Relaxed point defects in SrBaAl4 (Imm2)

Each is one defect in a periodic cell, named by the atoms that it adds and removes. Nearby atoms may have rearranged, and its site needn't be the most stable one. Unless it was free, the lattice is the bulk crystal's, which may come from another functional.

One interstitial H atom (Al8Ba2HSr2), relaxed in r2SCAN with the lattice free:
13
Lattice="4.8095 0 0 4.8094 -0.0125 -8.1221 4.8095 8.2225 0.013" pbc="T T T"
Sr 7.194 4.088 -7.74
Al 9.599 1.369 -6.779
Al 9.599 6.729 -6.752
H 7.194 3.477 -5.501
Al 7.194 1.699 -5.388
Al 7.194 6.607 -5.326
Ba 9.599 4.047 -4.546
Sr 4.789 0.015 -3.718
Al 7.194 5.539 -2.705
Al 7.194 2.637 -2.648
Al 4.789 5.554 -1.27
Al 4.789 2.596 -1.235
Ba 7.194 8.18 -0.434
